Relaxed structures: P21/m HfTe3(001) on F-43m GaAs(110)

1 cell of HfTe3(001) on 1 of GaAs(110), with [010] along [1-10]; the film is strained by +1.7% and −4.3% in the plane and +0.4% along its normal. The learned potential PET-MAD placed the film on the substrate, for up to three pairs of terminations. DFT then relaxed up to 6 Å on each side of the interface, with the rest of the substrate held and the rest of the film rigid, and the same atoms of each slab alone.

The interface (12 As, 12 Ga, 4 Hf and 12 Te atoms), relaxed in r2SCAN+rVV10:
40
Lattice="3.9949 0 0 0 5.6497 0 0 0 56" pbc="T T F"
As 3.987 1.229 7.057
Ga 1.99 2.421 7.726
Ga 3.994 0.015 9.211
As 1.995 4.246 9.311
As 3.994 1.387 11.277
Ga 1.997 2.811 11.308
Ga 0 0 13.29
As 1.998 4.237 13.29
As 0 1.412 15.287
Ga 1.998 2.825 15.287
Ga 0 0 17.285
As 1.998 4.237 17.285
As 0 1.412 19.282
Ga 1.998 2.825 19.282
Ga 0 0 21.28
As 1.998 4.237 21.28
As 0 1.412 23.277
Ga 1.998 2.825 23.277
As 1.998 4.218 25.278
Ga 0.001 5.631 25.255
As 0 1.413 27.252
Ga 1.998 2.825 27.304
Ga 0.001 5.296 28.899
As 1.998 4.03 29.422
Te 0.002 0.545 32.011
Te 0.002 3.282 32.41
Hf 1.999 1.822 33.922
Te 1.999 4.651 35.114
Te 0.002 1.81 36.079
Hf 0.002 4.646 37.286
Te 2.002 3.234 38.924
Te 1.996 0.383 38.958
Te 3.991 1.8 42.32
Te 0.005 4.59 42.389
Hf 1.999 3.171 44.011
Te 1.998 0.352 45.217
Te 0.002 3.169 46.193
Hf 0.003 0.348 47.394
Te 2.003 4.594 49.047
Te 1.998 1.742 49.054

The strained slab of P21/m HfTe3(001) alone (4 Hf and 12 Te atoms), relaxed in r2SCAN+rVV10:
16
Lattice="3.9949 0 0 0 5.6497 0 0 0 30.24" pbc="T T F"
Te 0.004 0.377 6.655
Te 0.002 3.155 6.723
Hf 2 1.751 8.405
Te 2 4.578 9.597
Te 0.002 1.75 10.56
Hf 0.002 4.577 11.767
Te 1.996 0.314 13.44
Te 2.003 3.165 13.405
Te 3.991 1.731 16.801
Te 0.006 4.52 16.87
Hf 1.999 3.102 18.493
Te 1.999 0.283 19.698
Te 0.003 3.1 20.674
Hf 0.003 0.279 21.876
Te 1.998 1.673 23.536
Te 2.004 4.525 23.528
